Relaxed structures: Ag(001) on Li3PO4(110) (lithiophosphate structure)

The metal film is strained to fit the substrate, and the learned potential PET-MAD placed it. DFT then relaxed the substrate's upper half and the film's two nearest planes, with the rest of the film rigid.

The substrate's slab alone (54 Li, 72 O and 18 P atoms), relaxed in r2SCAN+rVV10:
144
Lattice="-7.978 4.8141 0 -7.978 -9.6281 0 0 0 30.5369" pbc="T T F"
O -8.675 -9.133 5.542
Li -8.407 -7.266 5.5
O -8.675 -4.319 5.542
Li -8.407 -2.452 5.5
O -8.675 0.496 5.542
Li -8.407 2.363 5.5
Li -14.866 -4.865 5.764
Li -6.888 -4.865 5.764
Li -6.888 -0.051 5.764
O -6.639 -6.725 5.896
O -6.638 -1.911 5.896
O -6.638 2.904 5.896
Li -11.325 -7.255 6.387
O -11.059 -4.286 6.429
Li -11.325 -2.441 6.387
Li -3.347 -2.441 6.387
O -11.059 0.528 6.429
O -3.081 0.528 6.429
O -9.677 -6.38 6.589
P -9.641 -4.824 6.629
O -9.677 -1.566 6.589
O -1.699 -1.566 6.589
P -9.641 -0.01 6.629
P -1.663 -0.01 6.629
O -14.112 -3.981 7.226
O -6.134 -3.981 7.226
O -6.134 0.833 7.226
P -6.155 -7.252 7.259
P -6.155 -2.438 7.259
P -6.155 2.376 7.259
O -12.704 -6.739 7.559
Li -12.447 -4.806 7.633
Li -4.468 -4.806 7.633
O -12.704 -1.925 7.559
O -4.726 -1.925 7.559
Li -4.468 0.008 7.633
O -9.121 -4.383 8.03
O -9.121 0.432 8.03
O -1.143 0.432 8.03
Li -9.005 -7.213 8.252
Li -9.005 -2.399 8.252
Li -9.005 2.415 8.252
O -7.118 -6.779 8.376
O -7.118 -1.965 8.376
O -7.118 2.849 8.376
Li -15.261 -4.808 8.583
Li -7.283 -4.808 8.583
Li -7.283 0.006 8.583
Li -11.905 -7.223 9.32
Li -11.905 -2.409 9.32
Li -3.927 -2.409 9.32
O -12.075 -4.366 9.508
O -4.097 -4.366 9.508
O -4.097 0.448 9.508
Li -10.184 -4.819 9.596
Li -10.184 -0.006 9.596
Li -2.206 -0.005 9.596
O -10.039 -6.758 9.834
O -10.039 -1.944 9.834
O -2.061 -1.944 9.834
Li -6.733 -7.229 10.225
Li -6.733 -2.415 10.225
Li -6.733 2.399 10.225
O -14.463 -4.346 10.342
O -6.485 -4.346 10.342
O -6.485 0.468 10.342
O -13.049 -6.403 10.638
P -13.03 -4.86 10.617
P -5.052 -4.86 10.617
O -13.049 -1.589 10.638
O -5.071 -1.589 10.638
P -5.052 -0.046 10.617
P -9.553 -7.267 11.214
O -9.535 -3.996 11.192
P -9.553 -2.453 11.214
O -9.535 0.819 11.192
O -1.557 0.819 11.192
P -9.553 2.361 11.214
O -8.12 -6.753 11.488
O -8.12 -1.939 11.488
O -8.12 2.875 11.488
Li -15.851 -4.822 11.605
Li -7.872 -4.822 11.605
Li -7.872 -0.008 11.605
O -12.546 -4.352 11.998
O -4.568 -4.352 11.998
O -4.568 0.462 11.998
Li -12.397 -2.413 12.234
Li -4.419 -2.413 12.234
Li -4.419 2.401 12.234
O -10.507 -6.775 12.323
O -10.507 -1.961 12.323
O -2.529 -1.961 12.323
Li -10.677 -4.817 12.51
Li -10.677 -0.003 12.51
Li -2.699 -0.003 12.51
Li -7.323 -7.217 13.247
Li -7.323 -2.403 13.247
Li -7.323 2.411 13.247
O -15.468 -4.373 13.456
O -7.49 -4.373 13.456
O -7.49 0.441 13.456
Li -13.579 -4.809 13.577
Li -5.601 -4.809 13.577
Li -5.601 0.005 13.577
O -13.463 -1.977 13.796
O -5.484 -1.977 13.796
O -5.484 2.837 13.796
Li -10.136 -7.216 14.197
Li -10.136 -2.402 14.197
Li -2.158 -2.402 14.197
O -9.881 -4.336 14.277
O -9.881 0.478 14.277
O -1.903 0.478 14.277
O -8.471 -6.391 14.605
P -8.45 -4.847 14.575
O -8.471 -1.577 14.605
P -8.45 -0.033 14.575
P -0.472 -0.033 14.575
O -8.471 3.237 14.605
O -12.908 -3.975 15.237
O -4.93 -3.975 15.237
P -12.944 -2.419 15.197
P -4.966 -2.419 15.197
O -4.93 0.839 15.237
P -4.966 2.395 15.197
O -11.526 -6.695 15.399
Li -11.259 -4.85 15.45
O -11.526 -1.88 15.399
O -3.548 -1.88 15.399
Li -11.259 -0.036 15.45
Li -3.281 -0.036 15.45
O -7.965 -9.137 15.937
O -7.965 -4.323 15.937
O -7.965 0.491 15.937
Li -7.719 -7.275 16.072
Li -7.719 -2.461 16.072
Li -7.719 2.353 16.072
O -5.932 -6.727 16.282
Li -14.172 -4.863 16.332
Li -6.194 -4.862 16.332
O -5.932 -1.913 16.282
Li -6.194 -0.049 16.332
O -5.932 2.901 16.282

The strained film alone (56 Ag atoms), relaxed in r2SCAN+rVV10:
56
Lattice="-7.978 4.8141 0 -7.978 -9.6281 0 0 0 30.5369" pbc="T T F"
Ag -6.932 -7.967 18.534
Ag -9.782 -7.28 18.534
Ag -12.631 -6.592 18.534
Ag -6.363 -5.216 18.534
Ag -9.212 -4.529 18.534
Ag -12.061 -3.841 18.534
Ag -2.943 -3.153 18.534
Ag -5.793 -2.466 18.534
Ag -8.642 -1.778 18.534
Ag -11.491 -1.09 18.534
Ag -2.374 -0.402 18.534
Ag -5.223 0.285 18.534
Ag -8.072 0.973 18.534
Ag -7.502 3.724 18.534
Ag -8.641 -9 20.58
Ag -8.071 -6.249 20.58
Ag -10.92 -5.561 20.58
Ag -13.77 -4.873 20.58
Ag -4.652 -4.186 20.58
Ag -7.501 -3.498 20.58
Ag -10.351 -2.81 20.58
Ag -13.2 -2.123 20.58
Ag -4.082 -1.435 20.58
Ag -6.931 -0.747 20.58
Ag -9.781 -0.059 20.58
Ag -3.512 1.316 20.58
Ag -6.362 2.004 20.58
Ag -9.211 2.692 20.58
Ag -6.932 -7.968 22.674
Ag -9.781 -7.28 22.674
Ag -12.63 -6.592 22.674
Ag -6.362 -5.217 22.674
Ag -9.211 -4.529 22.674
Ag -12.061 -3.841 22.674
Ag -2.943 -3.154 22.674
Ag -5.792 -2.466 22.674
Ag -8.641 -1.778 22.674
Ag -11.491 -1.091 22.674
Ag -2.373 -0.403 22.674
Ag -5.222 0.285 22.674
Ag -8.072 0.973 22.674
Ag -7.502 3.724 22.674
Ag -8.641 -8.999 24.711
Ag -8.072 -6.248 24.711
Ag -10.921 -5.561 24.711
Ag -13.77 -4.873 24.711
Ag -4.652 -4.185 24.711
Ag -7.502 -3.498 24.711
Ag -10.351 -2.81 24.711
Ag -13.2 -2.122 24.711
Ag -4.083 -1.434 24.711
Ag -6.932 -0.747 24.711
Ag -9.781 -0.059 24.711
Ag -3.513 1.316 24.711
Ag -6.362 2.004 24.711
Ag -9.211 2.692 24.711
